Relaxed structures from a DFT study of a vacancy of O next to a vacancy of Zn in ZnO (P63mc)

They can include metastable forms and reference structures, such as a clean host or a free molecule. Learned potentials proposed many of the starting structures, and made any amorphous part.

A periodic cell (149 O and 149 Zn atoms, charge +2, net moment 2 μB), relaxed in DD-r2SCAN (23.1% exact exchange):
298
Lattice="16.1289 0 0 -8.0644 13.968 0 0 0 15.5288" pbc="T T T"
Zn 4.881 4.713 -0.001
Zn 0 7.458 -0.001
Zn 8.036 10.177 -0.001
Zn -3.203 13.024 0.026
Zn 3.218 13.032 -0.001
Zn 12.814 1.925 0.062
Zn -1.711 4.701 0.062
Zn 1.694 4.71 0.074
Zn 6.445 12.939 0.074
Zn 3.59 2.071 0.17
Zn -6.451 12.617 0.17
O 0.002 1.861 1.986
O 3.236 1.859 2.004
O 6.435 1.855 1.959
O 9.675 1.861 1.96
O 12.896 1.865 1.989
O 4.821 4.643 1.96
O -1.619 4.66 1.989
O 1.616 4.655 1.998
O 8.057 4.654 1.958
O 11.29 4.656 1.96
O -0.002 7.449 1.962
O 3.222 7.446 1.961
O -3.226 7.451 1.96
O 6.448 7.452 1.959
O 9.675 7.457 1.958
O -1.616 10.243 1.961
O 1.613 10.243 1.961
O 4.84 10.248 1.961
O -4.841 10.261 1.959
O 8.067 10.265 1.96
O -6.444 13.03 2.004
O -3.228 13.038 1.983
O -0.002 13.039 1.961
O 3.225 13.038 1.962
O 6.453 13.034 1.998
Zn 8.066 0.93 2.588
Zn 11.281 0.925 2.604
Zn 1.559 0.962 2.587
Zn 14.557 0.965 2.579
Zn -0.009 3.672 2.579
Zn 6.45 3.724 2.587
Zn 9.673 3.726 2.584
Zn 12.893 3.73 2.619
Zn -1.612 6.529 2.604
Zn 1.606 6.533 2.606
Zn 4.836 6.52 2.587
Zn 8.064 6.519 2.581
Zn 11.287 6.521 2.584
Zn -3.225 9.311 2.588
Zn 0.001 9.314 2.584
Zn 3.224 9.313 2.585
Zn 6.449 9.313 2.587
Zn 9.677 9.313 2.587
Zn -1.6 12.098 2.592
Zn 1.611 12.104 2.584
Zn 4.823 12.104 2.606
Zn 4.86 0.909 2.654
Zn 3.218 3.744 2.661
Zn -4.808 12.098 2.654
Zn 8.044 12.102 2.661
O 9.673 3.726 4.549
O 4.838 6.515 4.55
O 8.063 6.519 4.546
O 11.287 6.521 4.549
O -0.001 9.313 4.55
O 3.227 9.311 4.55
O 6.454 9.314 4.55
O 1.611 12.105 4.55
O 1.622 0.926 4.574
O 4.838 0.931 4.6
O 8.06 0.933 4.552
O 11.285 0.93 4.563
O 14.515 0.931 4.572
O -0.001 3.725 4.572
O 3.227 3.719 4.604
O 6.449 3.724 4.55
O 12.897 3.728 4.574
O -1.615 6.523 4.564
O 1.613 6.521 4.566
O -3.229 9.315 4.552
O 9.676 9.314 4.55
O -4.839 12.106 4.6
O -1.613 12.105 4.557
O 4.836 12.103 4.566
O 8.07 12.107 4.604
Zn 0.002 1.861 5.184
Zn 3.218 1.854 5.219
Zn 6.463 1.871 5.188
Zn 9.673 1.867 5.174
Zn 12.9 1.86 5.174
Zn -1.613 4.659 5.174
Zn 1.6 4.663 5.185
Zn 4.85 4.663 5.188
Zn 8.064 4.659 5.169
Zn 11.28 4.662 5.176
Zn 6.452 7.449 5.169
Zn 9.674 7.448 5.169
Zn -3.232 7.451 5.174
Zn -0.002 7.456 5.177
Zn 3.229 7.453 5.175
Zn -4.841 10.229 5.188
Zn -1.612 10.24 5.173
Zn 1.613 10.243 5.168
Zn 4.838 10.238 5.175
Zn 8.064 10.229 5.188
Zn -6.448 13.048 5.219
Zn -3.212 13.029 5.202
Zn 0.003 13.037 5.173
Zn 3.219 13.035 5.177
Zn 6.439 13.044 5.185
O 9.674 1.866 7.142
O 12.896 1.865 7.149
O -1.618 4.66 7.149
O 8.063 4.658 7.139
O 11.282 4.66 7.144
O 6.453 7.449 7.138
O 9.675 7.449 7.139
O -3.231 7.451 7.142
O -0.001 7.453 7.144
O 3.229 7.451 7.143
O -1.614 10.242 7.141
O 1.612 10.243 7.137
O 4.839 10.239 7.143
O 0.001 13.038 7.141
O 3.222 13.036 7.144
O 0.009 1.857 7.184
O 3.222 1.857 7.199
O 6.458 1.867 7.154
O 1.614 4.664 7.157
O 4.848 4.66 7.153
O -4.84 10.235 7.154
O 8.065 10.233 7.153
O -6.449 13.043 7.199
O -3.218 13.032 7.165
O 6.445 13.032 7.157
Zn 14.499 0.927 7.743
Zn -0.005 3.741 7.743
Zn 3.232 3.743 7.749
Zn 12.893 3.73 7.747
Zn 8.052 12.091 7.749
Zn 1.614 0.93 7.81
Zn 4.859 0.926 7.76
Zn 8.07 0.928 7.761
Zn 11.281 0.929 7.751
Zn 6.46 3.729 7.767
Zn 9.673 3.726 7.757
Zn -1.616 6.527 7.751
Zn 1.613 6.533 7.755
Zn 4.841 6.526 7.759
Zn 8.064 6.518 7.754
Zn 11.286 6.521 7.757
Zn -3.22 9.308 7.761
Zn 0.002 9.315 7.756
Zn 3.222 9.314 7.754
Zn 6.446 9.305 7.759
Zn 9.678 9.302 7.767
Zn -4.824 12.09 7.76
Zn -1.599 12.098 7.764
Zn 1.611 12.102 7.756
Zn 4.826 12.098 7.755
O 4.864 0.922 9.739
O 8.07 0.926 9.733
O 11.28 0.926 9.726
O 14.492 0.921 9.734
O -0.003 3.75 9.734
O 3.234 3.747 9.732
O 6.454 3.725 9.739
O 9.674 3.725 9.73
O 12.896 3.728 9.726
O -1.613 6.529 9.726
O 1.613 6.532 9.729
O 4.839 6.525 9.731
O 8.065 6.518 9.727
O 11.288 6.52 9.73
O -3.219 9.309 9.733
O 0.002 9.313 9.727
O 3.222 9.314 9.726
O 6.445 9.308 9.731
O 9.678 9.31 9.739
O -4.818 12.088 9.739
O -1.604 12.1 9.734
O 1.612 12.103 9.727
O 4.827 12.099 9.729
O 8.049 12.087 9.732
O 1.62 0.927 9.851
Zn -0.054 1.894 10.245
Zn 3.298 1.901 10.286
Zn 6.476 1.866 10.348
Zn 9.676 1.866 10.339
Zn 12.872 1.871 10.321
Zn -1.637 4.678 10.321
Zn 1.622 4.681 10.321
Zn 4.857 4.675 10.344
Zn 8.069 4.66 10.345
Zn 11.281 4.661 10.338
Zn -3.229 7.449 10.339
Zn 6.455 7.447 10.34
Zn 9.675 7.443 10.345
Zn -0.002 7.458 10.34
Zn 3.227 7.459 10.339
Zn -4.83 10.219 10.348
Zn -1.606 10.239 10.343
Zn 1.612 10.244 10.34
Zn 4.831 10.237 10.339
Zn 8.057 10.218 10.344
Zn -6.449 12.955 10.286
Zn -3.207 13.026 10.345
Zn 0.007 13.033 10.343
Zn 3.217 13.034 10.34
Zn 6.434 13.016 10.321
O -0.016 1.871 12.294
O 3.248 1.877 12.317
O 6.457 1.864 12.325
O 9.681 1.866 12.314
O 12.899 1.871 12.307
O -1.623 4.655 12.307
O 1.618 4.655 12.309
O 4.844 4.66 12.323
O 8.064 4.657 12.319
O 11.285 4.659 12.314
O -3.227 7.444 12.314
O -0.001 7.444 12.317
O 3.224 7.45 12.314
O 6.454 7.448 12.313
O 9.675 7.449 12.319
O -4.837 10.238 12.325
O -1.61 10.243 12.317
O 1.612 10.243 12.312
O 4.837 10.244 12.314
O 8.064 10.236 12.323
O -6.453 13.01 12.317
O -3.227 13.037 12.324
O 0.001 13.034 12.317
O 3.229 13.04 12.317
O 6.455 13.033 12.309
Zn 1.624 0.925 12.376
Zn 14.502 0.929 12.813
Zn -0.005 3.737 12.813
Zn 4.863 0.922 12.921
Zn 8.077 0.925 12.92
Zn 11.282 0.93 12.924
Zn 3.236 3.749 12.915
Zn 6.459 3.728 12.93
Zn 9.674 3.726 12.927
Zn 12.887 3.734 12.922
Zn -1.616 6.526 12.924
Zn 1.614 6.531 12.924
Zn 4.84 6.531 12.92
Zn 8.064 6.518 12.93
Zn 11.287 6.52 12.927
Zn -3.215 9.304 12.92
Zn 0.004 9.312 12.926
Zn 3.221 9.314 12.923
Zn 6.441 9.304 12.92
Zn 9.679 9.303 12.93
Zn -4.818 12.088 12.921
Zn -1.603 12.099 12.931
Zn 1.615 12.102 12.926
Zn 4.828 12.098 12.924
Zn 8.048 12.085 12.915
O 14.302 0.807 14.82
O 0 3.972 14.82
O 4.846 0.92 14.903
O 8.083 0.916 14.894
O 11.299 0.929 14.901
O 3.229 3.736 14.9
O 6.44 3.713 14.909
O 9.672 3.719 14.901
O 12.892 3.731 14.9
O -1.607 6.512 14.901
O 1.612 6.513 14.902
O 4.83 6.537 14.895
O 8.061 6.52 14.904
O 11.292 6.525 14.901
O -3.204 9.303 14.894
O 0.004 9.308 14.898
O 3.218 9.316 14.895
O 6.431 9.31 14.895
O 9.682 9.327 14.909
O -4.826 12.105 14.903
O -1.615 12.107 14.905
O 1.618 12.104 14.898
O 4.843 12.109 14.902
O 8.056 12.097 14.9
Zn 6.517 1.854 15.525
Zn 9.678 1.861 15.525
Zn 8.065 4.658 15.52
Zn 11.262 4.672 15.525
Zn -3.224 7.449 15.525
Zn 9.676 7.448 15.52
Zn 3.222 7.47 15.526
Zn 6.45 7.45 15.522
Zn -4.799 10.19 15.525
Zn -1.597 10.242 15.523
Zn 1.609 10.245 15.522
Zn 4.819 10.236 15.526
Zn 0.009 13.024 15.523

A periodic cell (149 O and 149 Zn atoms, charge +1, net moment 1 μB), relaxed in DD-r2SCAN (23.1% exact exchange):
298
Lattice="16.1289 0 0 -8.0644 13.968 0 0 0 15.5288" pbc="T T T"
Zn 6.517 1.852 -0.001
Zn -1.722 4.679 0.049
Zn 4.874 4.709 0.003
Zn -0.005 7.454 0
Zn 3.219 7.47 -0.001
Zn -3.207 13.021 0.028
Zn 6.446 13.101 0.002
Zn 1.688 4.704 0.077
Zn 3.586 2.067 0.172
Zn -6.476 12.63 0.154
O 3.251 1.86 2.009
O 6.436 1.855 1.963
O 9.667 1.866 1.963
O 12.896 1.869 1.967
O 4.82 4.642 1.965
O -1.618 4.669 1.982
O 1.624 4.667 2.001
O 8.052 4.655 1.963
O 11.284 4.661 1.961
O 3.222 7.447 1.965
O 6.446 7.446 1.965
O -3.229 7.454 1.962
O -0.002 7.452 1.966
O 9.672 7.455 1.962
O -1.617 10.243 1.965
O 1.611 10.242 1.963
O 4.839 10.239 1.964
O -4.84 10.257 1.961
O 8.067 10.256 1.962
O -6.434 13.027 1.995
O -3.225 13.036 1.986
O -0.004 13.038 1.963
O 3.223 13.037 1.953
O 6.457 13.031 1.974
O 0.036 1.882 2.1
Zn 14.56 0.966 2.52
Zn 1.583 0.948 2.603
Zn 8.07 0.929 2.587
Zn 11.295 0.932 2.567
Zn -0.01 3.7 2.594
Zn 6.449 3.722 2.591
Zn 9.674 3.725 2.581
Zn 12.893 3.717 2.589
Zn -1.616 6.53 2.599
Zn 1.607 6.539 2.61
Zn 4.834 6.519 2.591
Zn 8.063 6.518 2.584
Zn 11.286 6.519 2.582
Zn -3.226 9.311 2.59
Zn 0.001 9.316 2.586
Zn 3.226 9.316 2.584
Zn 6.448 9.313 2.584
Zn 9.675 9.313 2.586
Zn -4.811 12.095 2.649
Zn -1.598 12.097 2.595
Zn 1.618 12.108 2.576
Zn 4.837 12.112 2.57
Zn 8.033 12.109 2.632
Zn 4.868 0.906 2.658
Zn 3.215 3.742 2.665
O 11.281 0.931 4.54
O 14.512 0.929 4.549
O 9.67 3.728 4.549
O 11.286 6.524 4.55
O 1.609 12.104 4.545
O 4.835 12.1 4.542
O 1.642 0.917 4.592
O 4.844 0.93 4.605
O 8.058 0.931 4.554
O 0.001 3.748 4.59
O 3.229 3.72 4.609
O 6.448 3.724 4.556
O 12.895 3.735 4.555
O -1.617 6.53 4.562
O 1.615 6.527 4.571
O 4.837 6.514 4.556
O 8.061 6.518 4.552
O -3.228 9.315 4.555
O -0.002 9.314 4.554
O 3.225 9.31 4.552
O 6.454 9.31 4.55
O 9.678 9.312 4.552
O -4.834 12.102 4.598
O -1.613 12.105 4.561
O 8.075 12.103 4.584
Zn 0.001 1.861 5.134
Zn 12.903 1.86 5.139
Zn 3.225 1.855 5.228
Zn 6.466 1.87 5.195
Zn 9.679 1.864 5.163
Zn -1.622 4.662 5.171
Zn 1.605 4.669 5.195
Zn 4.85 4.663 5.195
Zn 8.064 4.658 5.173
Zn 11.282 4.659 5.167
Zn 9.673 7.448 5.172
Zn -3.234 7.451 5.175
Zn -0.003 7.456 5.18
Zn 3.23 7.456 5.181
Zn 6.451 7.45 5.172
Zn -4.841 10.228 5.19
Zn -1.612 10.24 5.177
Zn 1.614 10.246 5.168
Zn 4.838 10.245 5.164
Zn 8.063 10.233 5.179
Zn -6.45 13.038 5.215
Zn -3.213 13.027 5.206
Zn 0.006 13.037 5.173
Zn 3.225 13.038 5.154
Zn 6.44 13.046 5.151
O 0.011 1.859 7.147
O 9.673 1.865 7.133
O 12.892 1.868 7.116
O -1.623 4.664 7.145
O 8.061 4.657 7.143
O 11.28 4.661 7.137
O 6.451 7.448 7.142
O 9.674 7.449 7.142
O -3.232 7.452 7.145
O -0.002 7.454 7.149
O 3.228 7.452 7.149
O -1.614 10.241 7.147
O 1.612 10.244 7.139
O 4.838 10.239 7.134
O 8.065 10.232 7.146
O 0.001 13.037 7.143
O 3.222 13.036 7.125
O 6.446 13.027 7.126
O 3.227 1.858 7.206
O 6.458 1.866 7.161
O 1.618 4.667 7.166
O 4.847 4.66 7.161
O -4.84 10.235 7.157
O -6.449 13.037 7.194
O -3.219 13.031 7.17
Zn 11.288 0.929 7.737
Zn 14.501 0.928 7.701
Zn -0.009 3.733 7.728
Zn 12.891 3.723 7.738
Zn 4.83 12.104 7.742
Zn 8.045 12.094 7.742
Zn 1.604 0.932 7.794
Zn 4.858 0.924 7.77
Zn 8.075 0.928 7.763
Zn 3.23 3.741 7.762
Zn 6.459 3.728 7.774
Zn 9.675 3.723 7.754
Zn -1.618 6.525 7.756
Zn 1.612 6.534 7.764
Zn 4.84 6.526 7.766
Zn 8.064 6.518 7.758
Zn 11.286 6.518 7.758
Zn -3.222 9.308 7.767
Zn 0.003 9.316 7.761
Zn 3.225 9.318 7.756
Zn 6.444 9.309 7.757
Zn 9.674 9.304 7.768
Zn -4.828 12.091 7.765
Zn -1.598 12.098 7.769
Zn 1.618 12.106 7.754
O 4.86 0.922 9.749
O 8.071 0.927 9.734
O 11.282 0.925 9.707
O 14.489 0.92 9.678
O -0.008 3.747 9.716
O 3.231 3.742 9.743
O 6.452 3.724 9.746
O 9.673 3.723 9.726
O 12.894 3.725 9.711
O -1.616 6.529 9.729
O 1.611 6.53 9.737
O 4.836 6.523 9.738
O 8.063 6.517 9.731
O 11.286 6.518 9.731
O -3.221 9.309 9.739
O 0.002 9.314 9.732
O 3.224 9.315 9.727
O 6.443 9.308 9.728
O 9.675 9.309 9.74
O -4.821 12.088 9.743
O -1.604 12.101 9.739
O 1.615 12.105 9.725
O 4.828 12.102 9.711
O 8.047 12.088 9.719
O 1.613 0.925 9.826
Zn -0.074 1.885 10.246
Zn 3.279 1.89 10.293
Zn 9.687 1.861 10.341
Zn 12.887 1.86 10.322
Zn -1.639 4.669 10.319
Zn 1.608 4.672 10.324
Zn 8.071 4.657 10.349
Zn 11.285 4.653 10.34
Zn -3.232 7.445 10.346
Zn -0.005 7.456 10.347
Zn 3.225 7.461 10.346
Zn 6.453 7.451 10.343
Zn -1.607 10.239 10.35
Zn 1.615 10.247 10.344
Zn 4.833 10.25 10.341
Zn 8.053 10.227 10.345
Zn -6.458 12.963 10.287
Zn 0.011 13.033 10.348
Zn 3.226 13.039 10.342
Zn 6.432 13.036 10.321
Zn 6.477 1.864 10.354
Zn 4.852 4.671 10.352
Zn 9.675 7.443 10.35
Zn -4.835 10.22 10.354
Zn -3.21 13.024 10.351
O -0.031 1.872 12.256
O 3.233 1.865 12.324
O 6.455 1.86 12.331
O 9.685 1.862 12.311
O 12.901 1.871 12.279
O -1.627 4.657 12.3
O 1.606 4.65 12.311
O 4.837 4.655 12.33
O 8.061 4.655 12.322
O 11.284 4.658 12.311
O -3.23 7.445 12.319
O -0.005 7.445 12.323
O 6.451 7.447 12.315
O 9.674 7.449 12.323
O 3.22 7.45 12.32
O -4.84 10.237 12.331
O -1.612 10.242 12.323
O 1.611 10.245 12.315
O 4.836 10.25 12.311
O 8.062 10.237 12.319
O -6.454 13.011 12.314
O -3.227 13.033 12.329
O 0.003 13.033 12.319
O 3.232 13.042 12.311
O 6.456 13.036 12.281
Zn 1.59 0.927 12.4
Zn -0.022 3.712 12.819
Zn 4.856 0.92 12.922
Zn 8.085 0.926 12.925
Zn 11.308 0.937 12.939
Zn 3.223 3.741 12.914
Zn 6.457 3.725 12.934
Zn 9.677 3.72 12.929
Zn 12.888 3.712 12.925
Zn -1.62 6.517 12.929
Zn 1.609 6.524 12.927
Zn 4.836 6.53 12.924
Zn 8.062 6.517 12.934
Zn 11.286 6.512 12.934
Zn -3.218 9.303 12.926
Zn 0.006 9.313 12.932
Zn 3.226 9.321 12.929
Zn 6.438 9.31 12.921
Zn 9.671 9.306 12.937
Zn -4.827 12.091 12.926
Zn -1.6 12.1 12.937
Zn 1.626 12.109 12.931
Zn 4.847 12.118 12.939
Zn 8.03 12.097 12.918
Zn 14.494 0.925 12.972
O 0.002 3.982 14.813
O 4.844 0.918 14.906
O 8.08 0.919 14.898
O 11.286 0.94 14.902
O 14.45 0.893 14.855
O 3.225 3.732 14.902
O 6.434 3.712 14.913
O 9.659 3.724 14.9
O 12.88 3.729 14.895
O -1.611 6.51 14.905
O 1.61 6.51 14.905
O 4.826 6.531 14.899
O 8.056 6.517 14.907
O 11.286 6.52 14.906
O -3.209 9.304 14.9
O 0.005 9.308 14.904
O 3.219 9.312 14.899
O 6.429 9.296 14.894
O 9.674 9.324 14.914
O -4.833 12.109 14.909
O -1.614 12.107 14.911
O 1.622 12.105 14.901
O 4.846 12.093 14.904
O 8.047 12.081 14.893
Zn 12.957 1.845 15.52
Zn 9.696 1.861 15.523
Zn 8.061 4.656 15.524
Zn 11.267 4.65 15.522
Zn -3.23 7.443 15.524
Zn 6.446 7.447 15.526
Zn 9.672 7.446 15.522
Zn -4.81 10.194 15.525
Zn -1.598 10.241 15.526
Zn 1.616 10.25 15.522
Zn 8.02 10.194 15.525
Zn 4.827 10.251 15.524
Zn 0.017 13.027 15.523
Zn 3.245 13.048 15.508

A periodic cell (149 O and 149 Zn atoms), relaxed in DD-r2SCAN (23.1% exact exchange):
298
Lattice="16.1289 0 0 -8.0644 13.968 0 0 0 15.5288" pbc="T T T"
Zn 6.505 1.86 -0.001
Zn 1.57 4.654 0.008
Zn 4.86 4.717 0.001
Zn 6.452 7.449 0.002
Zn 3.221 7.463 0
Zn -4.81 10.197 -0.001
Zn 4.824 10.24 0
Zn 8.022 10.193 0.001
Zn -3.211 13.028 0.029
Zn 6.432 13.074 0.008
Zn 3.561 2.089 0.154
Zn -6.48 12.633 0.154
O 3.252 1.856 1.997
O 6.437 1.857 1.965
O 9.661 1.866 1.966
O 12.886 1.865 1.964
O 4.83 4.646 1.968
O -1.623 4.669 1.964
O 1.632 4.669 1.981
O 8.053 4.657 1.967
O 11.278 4.663 1.962
O 6.452 7.449 1.97
O -3.238 7.462 1.966
O -0.002 7.456 1.956
O 3.233 7.453 1.971
O 9.671 7.458 1.967
O -1.618 10.247 1.967
O 1.611 10.244 1.964
O 4.839 10.234 1.971
O -4.841 10.258 1.965
O 8.068 10.256 1.968
O -6.433 13.017 1.997
O -3.226 13.036 1.989
O -0.006 13.039 1.967
O 3.219 13.035 1.956
O 6.45 13.013 1.981
O 0.025 1.848 2.214
Zn 14.532 0.948 2.528
Zn -0.007 3.702 2.528
Zn 1.602 0.937 2.607
Zn 8.066 0.93 2.589
Zn 11.289 0.933 2.565
Zn 3.207 3.75 2.638
Zn 6.449 3.724 2.59
Zn 9.676 3.727 2.58
Zn 12.905 3.723 2.561
Zn -1.616 6.518 2.565
Zn 1.608 6.527 2.576
Zn 4.836 6.519 2.589
Zn 8.065 6.518 2.588
Zn 11.288 6.518 2.58
Zn -3.224 9.311 2.589
Zn 0 9.309 2.577
Zn 3.222 9.314 2.585
Zn 6.449 9.313 2.589
Zn 9.677 9.314 2.59
Zn -1.6 12.098 2.597
Zn 1.615 12.107 2.577
Zn 4.828 12.105 2.576
Zn 8.033 12.109 2.638
Zn 4.865 0.911 2.652
Zn -4.808 12.093 2.652
O 11.272 0.928 4.54
O 12.889 3.733 4.539
O -1.619 6.535 4.54
O 1.618 6.531 4.549
O -0.003 9.318 4.549
O 1.606 12.105 4.549
O 4.83 12.095 4.549
O 1.658 0.905 4.6
O 4.847 0.929 4.602
O 8.056 0.931 4.557
O 14.491 0.914 4.561
O 3.236 3.718 4.59
O 6.451 3.723 4.558
O 9.668 3.727 4.55
O 0.002 3.755 4.561
O 4.841 6.516 4.557
O 8.062 6.519 4.557
O 11.283 6.525 4.55
O -3.229 9.319 4.557
O 3.224 9.313 4.555
O 6.454 9.31 4.557
O 9.678 9.313 4.558
O -4.833 12.099 4.602
O -1.614 12.106 4.565
O 8.075 12.1 4.591
Zn -0.002 1.863 5.072
Zn 12.895 1.865 5.134
Zn -1.619 4.662 5.134
Zn 3.228 1.861 5.223
Zn 6.465 1.871 5.196
Zn 9.676 1.865 5.165
Zn 1.603 4.668 5.16
Zn 4.848 4.661 5.186
Zn 8.065 4.658 5.176
Zn 11.286 4.658 5.159
Zn -3.229 7.449 5.165
Zn 6.451 7.449 5.177
Zn 9.675 7.448 5.176
Zn -0.003 7.451 5.157
Zn 3.226 7.453 5.17
Zn -4.84 10.227 5.196
Zn -1.611 10.239 5.177
Zn 1.611 10.244 5.168
Zn 4.836 10.241 5.17
Zn 8.064 10.232 5.186
Zn -6.449 13.035 5.223
Zn -3.215 13.03 5.208
Zn 0.004 13.037 5.177
Zn 3.223 13.039 5.157
Zn 6.436 13.039 5.16
O 0.01 1.856 7.104
O 9.671 1.865 7.136
O 12.887 1.869 7.113
O -1.627 4.667 7.113
O 1.622 4.669 7.134
O 8.062 4.658 7.146
O 11.279 4.662 7.13
O 6.453 7.449 7.146
O -3.232 7.453 7.136
O -0.003 7.455 7.129
O 3.229 7.453 7.14
O 9.675 7.45 7.146
O -1.614 10.242 7.148
O 1.61 10.244 7.139
O 4.837 10.239 7.14
O 0 13.038 7.148
O 3.22 13.036 7.129
O 6.445 13.022 7.134
O 3.229 1.86 7.199
O 6.457 1.866 7.163
O 4.849 4.66 7.154
O -4.839 10.236 7.163
O 8.065 10.232 7.154
O -6.448 13.035 7.199
O -3.219 13.033 7.174
Zn 11.289 0.932 7.741
Zn 14.507 0.936 7.685
Zn -0.009 3.729 7.685
Zn 12.898 3.727 7.729
Zn -1.614 6.519 7.741
Zn 1.608 6.528 7.748
Zn 4.828 12.104 7.748
Zn 1.595 0.941 7.778
Zn 4.854 0.928 7.774
Zn 8.074 0.93 7.769
Zn 3.225 3.745 7.752
Zn 6.457 3.73 7.775
Zn 9.679 3.725 7.757
Zn 4.836 6.526 7.763
Zn 8.065 6.518 7.763
Zn 11.291 6.517 7.757
Zn -3.22 9.304 7.769
Zn 0.002 9.309 7.759
Zn 3.222 9.314 7.758
Zn 6.444 9.31 7.763
Zn 9.676 9.305 7.775
Zn -4.828 12.094 7.774
Zn -1.599 12.098 7.773
Zn 1.617 12.105 7.759
Zn 8.046 12.096 7.752
O 8.07 0.929 9.74
O 11.282 0.926 9.709
O 14.492 0.925 9.662
O -0.007 3.749 9.662
O 3.231 3.743 9.727
O 6.452 3.726 9.746
O 9.676 3.725 9.728
O 12.898 3.728 9.697
O -1.613 6.527 9.709
O 1.61 6.529 9.716
O 4.836 6.525 9.734
O 8.064 6.518 9.735
O 11.289 6.519 9.728
O -3.221 9.308 9.74
O 0.002 9.311 9.729
O 3.223 9.313 9.727
O 6.445 9.31 9.734
O 9.676 9.31 9.746
O -1.605 12.101 9.744
O 1.615 12.104 9.729
O 4.828 12.103 9.716
O 8.051 12.092 9.727
O 1.609 0.933 9.804
O 4.858 0.925 9.752
O -4.824 12.092 9.752
Zn -0.077 1.906 10.251
Zn 3.268 1.895 10.293
Zn 9.689 1.864 10.348
Zn 12.894 1.866 10.319
Zn -1.621 4.662 10.319
Zn 1.593 4.666 10.321
Zn 11.297 4.652 10.342
Zn -3.221 7.438 10.348
Zn -0.004 7.446 10.348
Zn 6.451 7.45 10.347
Zn 3.216 7.453 10.347
Zn 1.613 10.243 10.348
Zn 4.831 10.249 10.347
Zn -6.459 12.984 10.293
Zn 3.226 13.042 10.348
Zn 6.433 13.049 10.321
Zn 6.473 1.867 10.36
Zn 4.844 4.67 10.353
Zn 8.072 4.657 10.354
Zn 9.68 7.442 10.354
Zn -4.832 10.222 10.36
Zn -1.605 10.235 10.354
Zn 8.054 10.231 10.353
Zn -3.21 13.028 10.358
Zn 0.011 13.034 10.354
O -0.042 1.886 12.234
O 3.231 1.867 12.321
O 6.453 1.862 12.335
O 9.683 1.864 12.316
O 12.898 1.874 12.273
O -1.626 4.655 12.273
O 1.612 4.652 12.277
O 4.84 4.657 12.325
O 8.063 4.655 12.325
O 11.287 4.658 12.31
O -3.224 7.443 12.316
O -0.004 7.442 12.316
O 3.217 7.449 12.314
O 6.452 7.449 12.317
O 9.677 7.451 12.325
O -4.838 10.241 12.335
O -1.61 10.242 12.325
O 1.61 10.245 12.317
O 8.064 10.241 12.325
O 4.834 10.25 12.314
O -6.453 13.03 12.321
O -3.225 13.036 12.334
O 0.002 13.035 12.325
O 3.23 13.044 12.316
O 6.455 13.039 12.277
Zn 1.571 0.955 12.42
Zn 4.848 0.927 12.926
Zn 8.084 0.929 12.931
Zn 11.315 0.943 12.945
Zn 6.453 3.73 12.94
Zn 9.686 3.723 12.936
Zn 12.911 3.72 12.93
Zn 3.206 3.754 12.917
Zn -1.61 6.491 12.945
Zn 1.603 6.5 12.942
Zn 4.831 6.53 12.925
Zn 8.064 6.518 12.936
Zn 11.295 6.511 12.936
Zn -3.214 9.296 12.931
Zn 0.006 9.299 12.937
Zn 3.223 9.313 12.933
Zn 6.437 9.313 12.925
Zn 9.673 9.307 12.94
Zn -4.831 12.099 12.926
Zn -1.601 12.098 12.943
Zn 1.626 12.107 12.937
Zn 4.85 12.123 12.942
Zn 8.029 12.108 12.917
Zn 14.508 0.946 12.973
Zn -0.017 3.723 12.973
O 14.397 0.841 14.844
O 0.019 3.872 14.844
O 4.833 0.924 14.91
O 8.072 0.922 14.903
O 11.275 0.941 14.906
O 6.437 3.719 14.918
O 9.664 3.731 14.906
O 12.885 3.735 14.894
O 3.241 3.755 14.894
O -1.629 6.526 14.906
O 1.635 6.539 14.905
O 4.841 6.541 14.897
O 8.06 6.521 14.909
O 11.278 6.526 14.906
O -3.215 9.31 14.903
O 0.002 9.308 14.907
O 3.221 9.314 14.901
O 6.433 9.298 14.897
O 9.674 9.327 14.918
O -4.836 12.113 14.91
O -1.618 12.108 14.916
O 1.617 12.105 14.907
O 4.831 12.075 14.905
O 8.046 12.077 14.894
Zn 9.692 1.868 15.523
Zn 12.962 1.863 15.511
Zn -1.584 4.604 15.511
Zn 8.065 4.659 15.526
Zn 11.293 4.654 15.519
Zn -3.223 7.433 15.523
Zn -0.003 7.426 15.507
Zn 9.675 7.447 15.526
Zn -1.599 10.235 15.525
Zn 1.613 10.243 15.521
Zn 0.014 13.029 15.525
Zn 3.244 13.051 15.507
